Relaxed structures from a DFT study of an O vacancy near the interface of SiO2 on 4H-SiC(11-20)

They can include metastable forms and reference structures, such as a clean host or a free molecule. Learned potentials proposed many of the starting structures, and made any amorphous part.

A periodic cell (C80H4O56Si106, charge +2), relaxed in HSE06:
246
Lattice="10.6618 0 0 0 10.0772 0 0.455 0.5969 26.1351" pbc="T T T"
C 2.827 2.083 0.608
C 8.098 2.121 0.552
C 6.416 9.52 0.637
Si 2.805 0.156 0.652
Si 8.117 0.214 0.731
C 4.55 7.083 0.681
C 10.037 7.237 0.663
Si 6.343 7.618 0.676
Si 1.022 2.639 0.809
Si 6.323 2.723 0.807
C 0.931 4.532 0.812
Si 4.565 5.2 0.77
Si 9.921 5.356 0.8
C 1.084 9.521 0.768
C 6.325 4.592 0.857
Si 1.166 7.671 0.879
Si 5.449 0.134 2.191
Si 0.126 0.161 2.245
Si 3.695 2.659 2.216
Si 9.018 2.723 2.163
C 7.268 7.098 2.232
Si 9.045 7.764 2.21
C 3.673 9.608 2.222
C 9.014 9.649 2.239
C 0.116 2.045 2.292
C 5.458 2.022 2.288
C 3.678 4.543 2.279
C 9.026 4.617 2.291
Si 1.905 5.154 2.32
Si 7.247 5.215 2.34
Si 3.71 7.706 2.269
C 1.968 7.026 2.374
C 8.131 2.068 3.746
C 6.355 9.594 3.749
Si 2.796 0.147 3.771
Si 8.125 0.173 3.775
C 2.789 2.038 3.767
Si 1.008 2.659 3.824
Si 6.348 2.66 3.81
C 1.01 4.541 3.849
C 6.344 4.551 3.843
Si 4.572 5.179 3.813
Si 9.907 5.195 3.829
C 4.604 7.078 3.794
C 9.91 7.096 3.777
Si 1.029 7.7 3.834
Si 6.375 7.71 3.779
C 1.024 9.589 3.785
Si 0.128 0.135 5.327
Si 5.459 0.134 5.304
C 5.459 2.027 5.343
Si 3.68 2.65 5.317
Si 9.013 2.661 5.318
C 3.681 4.54 5.349
C 7.248 7.071 5.327
Si 3.692 7.691 5.325
Si 9.017 7.702 5.32
C 3.683 9.58 5.315
C 9.009 9.592 5.318
C 0.123 2.026 5.357
C 9.013 4.549 5.359
Si 1.907 5.171 5.366
Si 7.237 5.176 5.361
C 1.914 7.066 5.365
C 2.789 2.017 6.862
C 8.121 2.023 6.871
Si 1.012 2.641 6.891
Si 6.344 2.642 6.878
C 1.014 4.53 6.906
C 6.346 4.532 6.896
Si 4.572 5.162 6.878
Si 9.903 5.165 6.887
C 4.577 7.056 6.864
C 9.906 7.062 6.869
Si 1.02 7.683 6.884
Si 6.351 7.684 6.856
C 1.013 9.571 6.874
C 6.345 9.572 6.853
Si 2.791 10.2 6.854
Si 8.12 10.205 6.856
C 5.453 2.008 8.423
C 10.781 2.008 8.445
Si 3.674 2.629 8.397
Si 9.007 2.632 8.418
C 3.68 4.517 8.422
C 9.012 4.521 8.433
Si 1.907 5.15 8.432
Si 7.236 5.154 8.419
C 1.908 7.046 8.426
C 7.241 7.048 8.4
Si 3.685 7.669 8.39
Si 9.014 7.674 8.398
C 3.675 9.557 8.399
C 9.005 9.563 8.403
Si 5.451 10.191 8.389
Si 10.782 10.192 8.408
C 2.78 1.99 9.936
Si 4.572 5.137 9.947
C 4.578 7.03 9.922
C 9.91 7.035 9.946
Si 6.351 7.663 9.921
C 6.335 9.551 9.937
Si 2.78 10.175 9.93
Si 8.111 10.179 9.932
C 8.114 1.998 9.978
Si 1.007 2.618 9.984
Si 6.337 2.621 9.961
C 1.016 4.506 9.99
C 6.35 4.51 9.968
Si 9.907 5.141 9.953
Si 1.02 7.661 9.95
C 1.001 9.553 9.958
Si 3.689 7.637 11.439
C 5.444 1.992 11.515
Si 3.663 2.6 11.458
Si 8.994 2.603 11.52
C 3.684 4.482 11.496
C 9.013 4.492 11.514
Si 1.921 5.128 11.51
Si 7.235 5.135 11.49
C 1.914 7.018 11.493
C 7.263 7.028 11.459
Si 9.028 7.656 11.464
C 3.664 9.526 11.475
C 8.992 9.544 11.48
Si 5.428 10.178 11.46
Si 10.768 10.173 11.49
C 10.763 1.997 11.572
C 2.727 1.942 12.947
C 4.629 6.954 12.919
Si 6.357 7.664 12.949
Si 4.583 5.079 13.022
Si 9.942 5.126 12.988
C 9.932 7.006 13.035
Si 1.062 7.64 13.033
C 0.987 9.512 13.028
C 6.282 9.552 13
Si 2.752 10.139 13
Si 8.059 10.15 12.995
C 8.095 1.969 13.101
Si 1.02 2.616 13.113
Si 6.324 2.603 13.069
C 1.063 4.522 13.123
C 6.369 4.488 13.06
Si 3.832 7.595 14.408
Si 3.564 2.503 14.458
Si 7.232 5.227 14.536
C 7.239 7.079 14.504
Si 8.97 7.653 14.491
C 3.679 9.434 14.504
C 8.964 9.48 14.471
Si 10.692 10.079 14.509
C 5.346 1.964 14.586
Si 8.996 2.556 14.601
C 3.717 4.405 14.618
C 8.983 4.459 14.62
Si 2.008 5.216 14.646
C 2.045 7.091 14.585
Si 5.41 10.147 14.573
C 10.75 1.888 14.686
H 8.459 9.829 15.376
H 2.893 2.008 15.676
Si 10.079 5.359 15.707
O 4.733 7.193 15.742
O 9.707 6.895 15.85
O 3.012 9.4 15.811
O 6.18 9.407 15.82
O 5.517 2.623 15.872
O 0.919 4.9 15.924
O 6.415 4.953 15.912
Si 6.257 7.767 15.942
O 0.513 9.339 15.888
Si 4.983 4.196 16.006
Si 1.767 8.31 15.997
O 0.444 2.112 16.138
O 8.567 2.035 16.164
Si 9.839 2.129 17.158
O 4.333 4.562 17.414
O 1.615 7.525 17.399
O 6.917 7.48 17.385
O 9.744 3.45 18.116
O 9.74 1.203 18.769
Si 7.09 8.239 18.802
O 8.521 9.04 18.774
Si 4.48 4.315 18.989
Si 1.711 7.893 18.972
O 5.795 9.174 19.051
O 3.294 8.125 19.165
O 0.592 9.091 19.167
O 4.196 2.768 19.268
Si 9.328 2.733 19.543
O 5.973 4.619 19.505
Si 9.795 9.636 19.544
O 3.408 5.222 19.737
O 3.61 10.467 19.761
O 7.783 2.779 19.891
Si 4.387 9.089 19.852
O 7.178 7.189 19.986
O 1.352 6.753 20.065
O 1.79 2.221 20.234
Si 3.364 1.855 20.279
Si 6.88 3.925 20.649
O 10.166 3.073 20.819
Si 2.412 5.787 20.862
O 9.613 9.646 21.149
O 7.858 5.055 21.247
Si 1.027 3.059 21.386
O 4.652 8.662 21.374
O 1.559 4.574 21.498
Si 7.403 6.593 21.464
O 3.769 2.034 21.814
O 6 3.305 21.81
O 3.296 6.515 21.999
O 8.624 7.387 22.147
O 6.001 6.634 22.275
Si 4.585 7.424 22.413
Si 9.123 8.866 22.56
Si 5.06 2.357 22.713
O 1.062 2.331 22.82
O 5.834 1.008 23.054
O 7.871 9.656 23.147
O 10.256 8.695 23.716
O 4.437 7.943 23.919
Si 7.128 0.739 23.987
O 8.043 2.072 23.97
O 4.587 3.072 24.052
O 10.038 3.755 24.053
Si 0.862 3.151 24.215
O 2.221 4.038 24.382
O 7.596 4.592 24.452
Si 8.643 3.333 24.793
Si 3.636 3.712 25.174
Si 10.332 9.068 25.315
Si 3.97 8.362 25.402
O 6.457 10.502 25.439
O 7.447 7.401 25.476
O 3.878 9.996 25.513
O 9.139 10.143 25.523
O 4.285 5.142 25.591
Si 7.759 5.786 25.56
O 0.988 10.015 25.553
O 0.751 2.473 25.675
O 9.369 5.609 25.716
O 2.476 7.759 25.696
H 6.005 2.899 25.772
H 1.922 5.531 26.085

A periodic cell (C80H4O56Si106, charge +1, net moment 1 μB), relaxed in HSE06:
246
Lattice="10.6618 0 0 0 10.0772 0 0.455 0.5969 26.1351" pbc="T T T"
C 8.095 2.114 0.55
Si 2.796 0.154 0.647
C 2.823 2.078 0.611
C 6.41 9.519 0.645
Si 8.112 0.21 0.742
Si 4.569 5.191 0.749
C 4.548 7.077 0.676
C 10.043 7.223 0.74
Si 6.341 7.617 0.677
Si 1.023 2.64 0.809
Si 6.323 2.725 0.793
C 0.933 4.533 0.814
C 6.333 4.594 0.848
Si 9.921 5.352 0.81
C 1.075 9.515 0.772
Si 1.169 7.67 0.905
Si 5.445 0.142 2.187
Si 0.123 0.169 2.243
Si 3.695 2.664 2.206
Si 9.015 2.727 2.157
C 7.268 7.105 2.236
Si 9.044 7.769 2.242
C 3.671 9.613 2.216
C 5.457 2.031 2.278
C 0.113 2.053 2.291
C 3.682 4.549 2.264
C 9.024 4.618 2.291
Si 1.91 5.161 2.313
Si 7.248 5.222 2.332
Si 3.716 7.711 2.265
C 9.012 9.655 2.25
C 1.979 7.031 2.389
C 8.128 2.083 3.737
C 6.353 9.61 3.745
Si 2.796 0.162 3.762
Si 8.123 0.19 3.774
C 2.788 2.054 3.757
Si 1.008 2.675 3.814
Si 6.347 2.676 3.797
C 1.013 4.557 3.84
C 6.345 4.566 3.832
Si 4.575 5.195 3.798
Si 9.909 5.209 3.822
C 4.609 7.094 3.789
C 9.913 7.11 3.793
Si 1.032 7.715 3.836
Si 6.376 7.727 3.776
C 1.024 9.604 3.781
Si 0.128 0.161 5.318
Si 5.459 0.159 5.295
C 0.121 2.051 5.343
C 5.457 2.052 5.329
Si 3.68 2.676 5.302
Si 9.012 2.686 5.302
C 3.683 4.566 5.333
C 9.014 4.572 5.346
Si 7.24 5.201 5.347
C 7.251 7.096 5.321
Si 3.696 7.717 5.316
Si 9.02 7.727 5.322
C 3.684 9.605 5.305
C 9.01 9.617 5.313
Si 1.911 5.197 5.352
C 1.919 7.091 5.361
Si 2.792 0.158 6.841
Si 8.121 0.163 6.845
C 2.788 2.052 6.844
C 8.119 2.057 6.847
Si 6.355 7.718 6.846
C 6.346 9.606 6.841
Si 1.012 2.676 6.871
Si 6.343 2.677 6.86
C 1.018 4.565 6.886
C 6.349 4.566 6.878
Si 4.575 5.196 6.861
Si 9.908 5.201 6.868
C 4.582 7.09 6.851
C 9.911 7.096 6.861
Si 1.025 7.718 6.874
C 1.016 9.606 6.861
C 5.451 2.051 8.4
C 10.78 2.053 8.415
Si 3.675 2.673 8.377
Si 9.007 2.677 8.386
C 3.685 4.561 8.399
C 9.015 4.565 8.402
Si 1.912 5.196 8.409
Si 7.241 5.198 8.398
C 1.915 7.091 8.408
C 7.246 7.091 8.385
Si 3.69 7.713 8.376
Si 9.019 7.718 8.386
C 3.678 9.601 8.383
C 9.008 9.606 8.387
Si 5.453 10.234 8.376
Si 10.784 10.237 8.392
C 2.778 2.043 9.908
C 8.11 2.05 9.929
Si 1.007 2.675 9.948
Si 6.335 2.673 9.934
C 6.354 4.562 9.94
Si 4.579 5.191 9.925
Si 9.914 5.197 9.919
C 4.585 7.083 9.903
C 9.918 7.089 9.924
Si 1.026 7.717 9.931
Si 6.358 7.714 9.908
C 1.006 9.607 9.938
C 6.338 9.603 9.919
Si 2.783 10.228 9.914
Si 8.114 10.232 9.913
C 1.023 4.562 9.955
Si 3.659 2.663 11.43
C 7.273 7.089 11.44
Si 3.697 7.698 11.422
Si 9.04 7.721 11.447
Si 5.432 10.235 11.446
C 5.434 2.05 11.48
C 10.763 2.064 11.515
Si 8.995 2.671 11.454
C 3.69 4.545 11.465
C 9.025 4.56 11.463
Si 1.929 5.196 11.476
Si 7.247 5.195 11.46
C 1.921 7.088 11.465
C 3.668 9.587 11.456
C 8.999 9.605 11.454
Si 10.774 10.24 11.471
C 2.725 2.017 12.915
Si 9.963 5.225 12.941
C 4.641 7.018 12.894
Si 6.37 7.725 12.938
C 8.067 2.021 12.99
Si 1.014 2.702 13.048
Si 6.31 2.667 13.029
C 6.37 4.551 13.017
Si 4.589 5.143 12.999
C 9.946 7.097 13.001
Si 1.07 7.728 13.009
C 0.989 9.604 13.014
C 6.292 9.612 12.981
Si 2.758 10.214 12.984
Si 8.069 10.201 12.973
C 1.078 4.603 13.065
Si 3.564 2.575 14.432
Si 8.958 2.69 14.416
Si 3.849 7.667 14.386
C 9.006 4.574 14.452
Si 7.246 5.295 14.488
C 7.246 7.146 14.49
C 2.065 7.185 14.534
Si 8.995 7.696 14.501
C 3.7 9.507 14.481
C 8.974 9.548 14.466
Si 10.693 10.182 14.514
C 5.35 2.024 14.56
C 10.713 2.019 14.588
C 3.726 4.478 14.592
Si 2.012 5.31 14.596
Si 5.431 10.204 14.565
H 8.471 9.908 15.37
H 2.881 2.069 15.639
O 4.744 7.25 15.72
Si 10.036 5.314 15.808
O 9.689 6.895 15.828
O 3.043 9.468 15.788
O 6.189 9.454 15.817
O 5.485 2.673 15.853
O 0.962 5.035 15.853
O 6.433 4.987 15.863
O 0.548 9.429 15.868
O 0.371 2.419 15.975
O 8.468 2.403 15.998
Si 4.988 4.255 15.993
Si 6.272 7.812 15.956
Si 1.788 8.385 15.968
Si 9.741 2.969 16.822
O 1.687 7.563 17.342
O 4.362 4.576 17.428
O 6.915 7.466 17.398
O 9.712 3.029 18.38
Si 7.134 8.095 18.887
O 8.603 8.777 18.934
Si 4.563 4.222 18.986
Si 1.761 7.73 18.95
O 5.852 9.059 19.125
O 3.997 2.754 19.248
O 3.333 7.993 19.215
O 6.128 4.258 19.349
O 0.634 8.822 19.327
O 3.671 10.391 19.641
O 9.805 0.827 19.664
Si 9.365 2.336 19.831
O 1.445 6.414 19.846
Si 9.846 9.315 19.836
O 3.773 5.254 19.911
Si 4.411 9.002 19.859
O 7.126 7.021 20.072
Si 3.303 1.722 20.249
O 7.81 2.471 20.171
O 1.716 1.996 20.29
Si 6.883 3.696 20.668
Si 2.514 5.665 20.825
O 10.183 3.142 20.939
O 7.752 4.878 21.315
Si 1.046 2.95 21.409
O 4.624 8.636 21.411
O 9.703 8.958 21.392
O 1.781 4.383 21.457
Si 7.231 6.383 21.553
O 3.74 1.801 21.793
O 5.83 3.244 21.772
O 3.1 6.58 22.024
O 5.766 6.428 22.243
Si 4.463 7.376 22.413
O 8.309 7.092 22.51
Si 4.993 2.233 22.694
Si 9.016 8.513 22.779
O 1.092 2.268 22.877
O 5.865 0.948 23.049
O 7.895 9.564 23.228
O 4.401 7.91 23.927
O 10.153 8.375 23.928
Si 7.148 0.687 23.991
O 8.057 2.03 23.97
O 4.506 2.947 24.039
O 10.043 3.735 24.07
Si 0.864 3.123 24.229
O 2.203 4.042 24.41
O 7.603 4.567 24.462
Si 8.643 3.301 24.782
Si 3.629 3.68 25.16
Si 3.955 8.352 25.403
Si 10.304 8.996 25.41
Si 7.772 5.782 25.548
O 7.449 7.399 25.485
O 3.864 9.986 25.511
O 6.455 10.508 25.452
O 4.315 5.1 25.567
O 0.966 9.966 25.565
O 9.142 10.116 25.556
O 0.752 2.451 25.693
O 9.382 5.627 25.713
O 2.469 7.744 25.724
H 6.003 2.905 25.758
H 1.914 5.527 26.078

A periodic cell (C80H4O56Si106), relaxed in HSE06:
246
Lattice="10.6618 0 0 0 10.0772 0 0.455 0.5969 26.1351" pbc="T T T"
C 8.101 2.114 0.548
Si 2.798 0.152 0.644
C 2.826 2.075 0.607
C 6.413 9.519 0.631
Si 8.116 0.209 0.738
Si 4.572 5.188 0.744
C 4.549 7.075 0.672
C 10.048 7.221 0.748
Si 6.342 7.619 0.678
Si 1.025 2.636 0.799
Si 6.328 2.725 0.79
C 0.935 4.531 0.806
C 6.336 4.594 0.843
Si 9.923 5.351 0.81
C 1.077 9.513 0.768
Si 1.173 7.668 0.906
Si 5.448 0.143 2.178
Si 0.125 0.168 2.241
Si 3.697 2.663 2.203
Si 9.019 2.725 2.156
C 7.271 7.105 2.234
Si 9.046 7.769 2.245
C 3.673 9.612 2.211
C 9.014 9.655 2.246
C 5.46 2.031 2.273
C 0.117 2.051 2.283
C 3.684 4.548 2.259
C 9.027 4.617 2.287
Si 1.912 5.159 2.309
Si 7.25 5.221 2.329
Si 3.719 7.709 2.263
C 1.983 7.029 2.387
C 8.13 2.082 3.733
C 6.356 9.61 3.737
Si 2.799 0.161 3.761
Si 8.125 0.19 3.773
C 2.791 2.053 3.752
Si 1.01 2.674 3.811
Si 6.349 2.676 3.795
C 1.016 4.556 3.834
C 6.348 4.566 3.827
Si 4.578 5.194 3.796
Si 9.911 5.208 3.821
C 4.612 7.093 3.785
C 9.916 7.109 3.792
Si 1.035 7.715 3.836
Si 6.379 7.727 3.776
C 1.026 9.604 3.776
Si 0.131 0.161 5.318
Si 5.462 0.16 5.293
C 0.124 2.051 5.336
C 5.46 2.052 5.323
Si 3.682 2.676 5.301
Si 9.014 2.686 5.302
C 3.686 4.566 5.326
C 9.017 4.573 5.339
Si 7.242 5.201 5.346
C 7.254 7.097 5.317
Si 3.699 7.716 5.316
Si 9.024 7.727 5.324
C 3.687 9.605 5.3
C 9.012 9.617 5.309
Si 1.913 5.196 5.35
C 1.923 7.091 5.356
Si 2.796 0.158 6.842
Si 8.125 0.164 6.847
C 2.791 2.052 6.838
C 8.122 2.057 6.842
C 4.585 7.091 6.846
Si 6.359 7.718 6.848
C 6.349 9.607 6.836
Si 1.015 2.677 6.87
Si 6.346 2.677 6.86
C 1.021 4.565 6.878
C 6.351 4.566 6.871
Si 4.578 5.197 6.86
Si 9.91 5.201 6.866
C 9.914 7.097 6.858
Si 1.028 7.718 6.875
C 1.018 9.607 6.856
C 5.454 2.052 8.395
C 10.783 2.054 8.408
Si 3.677 2.674 8.378
Si 9.009 2.679 8.388
C 3.688 4.563 8.392
C 9.019 4.567 8.39
Si 1.914 5.196 8.408
Si 7.245 5.198 8.398
C 1.919 7.092 8.402
C 7.25 7.092 8.381
Si 3.694 7.714 8.377
Si 9.023 7.719 8.39
C 3.682 9.602 8.378
C 9.011 9.608 8.383
Si 5.457 10.235 8.379
Si 10.787 10.239 8.394
C 2.781 2.045 9.902
C 8.114 2.052 9.924
Si 6.339 2.674 9.937
C 1.026 4.564 9.943
C 6.356 4.563 9.931
Si 4.582 5.191 9.925
Si 9.914 5.196 9.918
C 4.59 7.085 9.897
C 9.921 7.091 9.92
Si 1.029 7.718 9.932
Si 6.364 7.715 9.913
C 1.009 9.609 9.933
C 6.343 9.604 9.916
Si 2.786 10.23 9.916
Si 8.119 10.235 9.919
Si 1.008 2.677 9.951
Si 3.661 2.666 11.431
C 9.032 4.565 11.441
C 7.28 7.09 11.437
Si 3.701 7.699 11.423
Si 5.437 10.237 11.45
C 5.437 2.051 11.476
C 10.766 2.066 11.507
Si 8.997 2.676 11.461
C 3.691 4.548 11.456
Si 1.927 5.196 11.476
Si 7.255 5.193 11.458
C 1.927 7.091 11.457
Si 9.049 7.722 11.459
C 3.673 9.589 11.451
C 9.003 9.607 11.453
Si 10.777 10.245 11.475
C 2.726 2.021 12.907
C 4.648 7.019 12.888
Si 6.381 7.724 12.944
C 8.074 2.022 12.992
Si 6.322 2.669 13.03
C 1.078 4.607 13.046
C 6.371 4.552 13.005
Si 4.593 5.143 12.996
Si 9.949 5.222 12.951
C 9.953 7.101 13
Si 1.069 7.732 13.006
C 0.992 9.609 13.01
C 6.299 9.613 12.98
Si 2.758 10.219 12.983
Si 8.08 10.203 12.987
Si 1.006 2.708 13.058
Si 3.563 2.582 14.427
Si 8.964 2.721 14.43
C 9.024 4.596 14.421
Si 3.854 7.669 14.38
Si 7.281 5.284 14.474
C 7.254 7.143 14.489
C 2.075 7.194 14.518
Si 9.02 7.664 14.536
C 3.708 9.511 14.475
C 8.982 9.531 14.472
Si 10.689 10.202 14.518
C 5.35 2.027 14.557
C 10.713 2.027 14.593
C 3.724 4.484 14.58
Si 1.991 5.315 14.591
Si 5.437 10.208 14.565
H 8.488 9.911 15.374
H 2.874 2.071 15.627
O 4.749 7.251 15.716
O 6.438 4.988 15.844
O 0.974 5.058 15.831
O 3.05 9.467 15.78
O 6.191 9.452 15.817
O 5.47 2.676 15.853
Si 10.001 5.221 15.913
O 9.67 6.851 15.857
Si 1.787 8.387 15.948
O 0.554 9.432 15.862
O 0.35 2.445 15.963
O 8.472 2.446 15.99
Si 4.991 4.265 15.975
Si 6.281 7.807 15.952
Si 9.733 3.098 16.842
O 1.696 7.581 17.333
O 4.37 4.586 17.418
O 6.903 7.48 17.417
O 9.73 2.697 18.371
Si 1.737 7.758 18.933
Si 7.133 8.125 18.894
O 8.585 8.849 18.936
Si 4.553 4.252 18.978
O 5.833 9.066 19.14
O 3.306 8.013 19.237
O 4.015 2.779 19.269
O 0.615 8.862 19.304
O 6.112 4.311 19.368
O 3.655 10.415 19.629
O 1.406 6.443 19.829
Si 9.348 2.284 19.873
O 3.736 5.28 19.888
Si 4.388 9.025 19.859
Si 9.83 9.265 19.901
O 9.758 0.767 20.086
O 7.17 7.08 20.114
Si 3.297 1.745 20.248
O 7.786 2.489 20.178
O 1.715 2.038 20.282
Si 6.87 3.714 20.667
Si 2.479 5.698 20.801
O 10.166 3.213 20.9
O 7.732 4.894 21.329
Si 1.017 2.993 21.381
O 9.719 8.649 21.382
O 4.596 8.671 21.42
O 1.763 4.419 21.458
Si 7.191 6.388 21.572
O 3.74 1.788 21.795
O 5.816 3.259 21.776
O 3.049 6.621 22.005
O 5.694 6.414 22.192
Si 4.421 7.394 22.393
O 8.186 7.056 22.649
Si 4.998 2.226 22.685
O 1.07 2.296 22.849
Si 9.003 8.434 22.802
O 5.892 0.948 23.03
O 7.961 9.596 23.178
O 4.391 7.904 23.92
Si 7.178 0.684 23.966
O 8.075 2.034 23.97
O 4.512 2.92 24.045
O 10.141 8.327 23.955
O 10.049 3.756 24.081
Si 0.868 3.132 24.213
O 2.215 4.039 24.401
O 7.603 4.563 24.466
Si 8.651 3.306 24.784
Si 3.637 3.671 25.154
Si 3.956 8.349 25.398
Si 10.304 8.984 25.417
O 6.474 10.487 25.424
Si 7.773 5.787 25.542
O 7.449 7.404 25.486
O 3.868 9.984 25.507
O 4.323 5.091 25.562
O 0.967 9.955 25.561
O 9.147 10.111 25.553
O 0.762 2.448 25.676
O 9.381 5.637 25.712
O 2.47 7.742 25.724
H 6.011 2.896 25.755
H 1.915 5.524 26.07

A periodic cell (C80H4O56Si106, charge -1, net moment 1 μB), relaxed in HSE06:
246
Lattice="10.6618 0 0 0 10.0772 0 0.455 0.5969 26.1351" pbc="T T T"
C 2.798 2.09 0.633
C 8.09 2.127 0.552
C 6.404 9.533 0.634
Si 2.788 0.166 0.65
Si 8.108 0.222 0.74
Si 4.564 5.196 0.742
C 4.541 7.085 0.665
C 10.039 7.236 0.734
Si 6.334 7.63 0.671
Si 1.003 2.649 0.806
Si 6.318 2.737 0.792
C 0.924 4.545 0.811
C 6.328 4.606 0.847
Si 9.914 5.366 0.81
C 1.069 9.525 0.77
Si 1.163 7.681 0.904
Si 0.118 0.178 2.242
Si 5.444 0.152 2.184
Si 3.686 2.675 2.212
Si 9.008 2.737 2.16
C 7.266 7.116 2.227
Si 9.042 7.78 2.239
C 3.67 9.622 2.211
C 9.008 9.666 2.247
C 5.451 2.042 2.273
C 0.103 2.062 2.286
C 3.679 4.559 2.258
C 9.021 4.629 2.287
Si 1.907 5.171 2.309
Si 7.245 5.233 2.33
Si 3.714 7.719 2.26
C 1.978 7.04 2.381
C 8.125 2.092 3.734
C 6.355 9.619 3.738
Si 2.798 0.17 3.764
Si 8.124 0.198 3.776
C 2.788 2.062 3.756
Si 1.007 2.683 3.81
Si 6.345 2.685 3.797
C 1.015 4.565 3.831
C 6.346 4.575 3.826
Si 4.577 5.204 3.795
Si 9.91 5.218 3.82
C 4.612 7.103 3.778
C 9.915 7.119 3.784
Si 1.035 7.724 3.834
Si 6.379 7.736 3.774
C 1.025 9.613 3.773
Si 0.134 0.168 5.319
Si 5.465 0.166 5.298
C 0.125 2.058 5.329
C 5.462 2.059 5.323
Si 3.684 2.683 5.304
Si 9.015 2.693 5.304
C 3.689 4.573 5.323
C 9.02 4.58 5.336
Si 1.916 5.204 5.348
Si 7.245 5.208 5.346
C 1.926 7.099 5.349
C 7.258 7.104 5.31
Si 3.703 7.723 5.315
Si 9.027 7.734 5.323
C 3.691 9.612 5.298
C 9.015 9.625 5.307
Si 2.803 0.163 6.844
C 2.798 2.057 6.834
C 8.128 2.062 6.842
C 4.593 7.096 6.838
Si 6.367 7.723 6.848
C 1.026 9.611 6.85
C 6.357 9.611 6.834
Si 8.132 0.169 6.852
Si 1.021 2.682 6.862
Si 6.353 2.682 6.863
C 1.028 4.571 6.869
C 6.359 4.572 6.867
Si 4.586 5.202 6.86
Si 9.917 5.206 6.867
C 9.921 7.103 6.851
Si 1.036 7.724 6.874
C 5.467 2.055 8.392
C 10.794 2.057 8.384
Si 3.691 2.677 8.377
Si 9.02 2.682 8.393
C 3.699 4.566 8.386
C 9.029 4.57 8.386
Si 1.925 5.201 8.403
Si 7.256 5.2 8.399
C 1.931 7.096 8.392
C 7.261 7.095 8.374
Si 3.705 7.717 8.377
Si 9.035 7.723 8.392
C 3.694 9.605 8.373
C 9.022 9.612 8.382
Si 5.469 10.238 8.383
Si 10.799 10.242 8.395
C 2.8 2.046 9.891
C 8.128 2.055 9.927
Si 1.024 2.679 9.922
Si 6.357 2.675 9.942
C 1.041 4.567 9.926
C 6.371 4.564 9.926
Si 4.597 5.191 9.926
Si 9.928 5.197 9.921
C 4.605 7.085 9.889
C 9.935 7.094 9.914
Si 1.044 7.718 9.931
Si 6.379 7.716 9.914
C 1.025 9.608 9.925
C 6.358 9.605 9.912
Si 2.801 10.231 9.918
Si 8.135 10.238 9.929
C 10.787 2.066 11.44
Si 3.686 2.662 11.429
C 3.708 4.545 11.449
C 9.048 4.565 11.438
C 1.945 7.087 11.447
C 7.296 7.089 11.428
Si 3.718 7.697 11.421
C 3.694 9.586 11.445
C 5.463 2.05 11.477
Si 9.017 2.674 11.48
Si 1.942 5.194 11.468
Si 7.273 5.19 11.46
Si 9.067 7.724 11.464
C 9.02 9.611 11.456
Si 5.458 10.237 11.455
Si 10.797 10.247 11.477
C 2.749 2.012 12.888
C 4.667 7.014 12.879
Si 6.402 7.722 12.943
C 8.115 2.036 13.031
Si 1.024 2.692 12.992
Si 6.359 2.665 13.046
C 6.387 4.549 12.999
C 1.094 4.594 13.018
Si 4.611 5.135 12.999
Si 9.966 5.215 12.961
C 9.972 7.098 12.991
Si 1.086 7.726 13.005
C 1.015 9.596 13.005
C 6.324 9.613 12.979
Si 2.772 10.211 12.982
Si 8.111 10.219 13.009
C 10.72 1.981 14.374
Si 3.561 2.571 14.427
C 9.048 4.601 14.424
Si 3.862 7.652 14.374
Si 9.052 2.731 14.519
Si 7.315 5.273 14.466
C 7.282 7.136 14.476
C 2.086 7.167 14.515
Si 9.055 7.661 14.545
C 3.722 9.493 14.471
C 9.014 9.53 14.483
Si 10.722 10.23 14.531
C 5.355 2.017 14.556
C 3.737 4.473 14.581
Si 1.987 5.282 14.588
Si 5.45 10.198 14.562
H 8.524 9.912 15.387
H 2.848 2.064 15.616
O 4.766 7.229 15.7
O 0.967 4.983 15.803
O 6.453 4.973 15.821
O 9.711 6.849 15.847
O 0.577 9.412 15.85
O 3.074 9.431 15.782
O 6.2 9.434 15.812
O 5.469 2.654 15.858
Si 6.298 7.789 15.926
Si 1.794 8.365 15.943
O 8.478 2.48 16.029
Si 5.015 4.248 15.975
Si 9.994 5.186 15.964
O 0.305 2.364 16.986
Si 9.614 3.13 17.101
O 1.689 7.564 17.336
O 4.453 4.576 17.441
O 6.911 7.446 17.388
O 8.893 3.168 18.562
Si 1.724 7.772 18.93
Si 7.14 8.068 18.865
O 8.587 8.779 18.939
Si 4.565 4.235 19.002
O 5.855 9.016 19.144
O 3.288 8.061 19.223
O 3.839 2.852 19.3
O 0.606 8.876 19.311
O 6.103 4.129 19.464
O 3.763 10.458 19.588
O 9.69 0.888 19.696
Si 4.403 9.03 19.841
Si 9.818 9.383 19.811
Si 9.136 2.366 19.918
O 3.815 5.358 19.872
O 1.432 6.461 19.851
O 7.145 6.979 20.048
Si 3.251 1.72 20.246
O 1.656 1.881 20.335
O 7.695 2.342 20.669
Si 6.796 3.664 20.849
Si 2.52 5.678 20.775
O 10.148 3.181 20.883
Si 0.994 2.948 21.343
O 1.811 4.349 21.348
O 7.693 4.874 21.41
O 4.561 8.676 21.411
O 9.707 8.993 21.379
Si 7.22 6.399 21.547
O 3.711 1.747 21.794
O 5.659 3.396 21.946
O 3.084 6.564 22.021
O 5.758 6.498 22.24
Si 4.427 7.401 22.391
O 8.305 7.121 22.495
Si 4.912 2.22 22.73
Si 9.018 8.54 22.75
O 1.055 2.328 22.852
O 5.868 0.977 23.03
O 7.895 9.58 23.231
O 4.365 7.927 23.915
O 10.147 8.394 23.918
Si 7.142 0.708 23.973
O 8.06 2.043 23.981
O 4.398 2.806 24.127
O 10.027 3.778 24.085
Si 0.849 3.162 24.208
O 2.185 4.085 24.413
O 7.589 4.579 24.47
Si 8.634 3.318 24.785
Si 3.59 3.679 25.183
Si 3.943 8.363 25.394
Si 10.301 9.008 25.399
O 6.452 10.521 25.439
Si 7.763 5.798 25.546
O 7.438 7.412 25.478
O 3.855 9.997 25.514
O 4.321 5.087 25.56
O 0.965 9.976 25.559
O 9.145 10.131 25.558
O 0.75 2.47 25.673
O 9.371 5.652 25.713
O 2.459 7.754 25.722
H 6.001 2.919 25.753
H 1.901 5.537 26.073
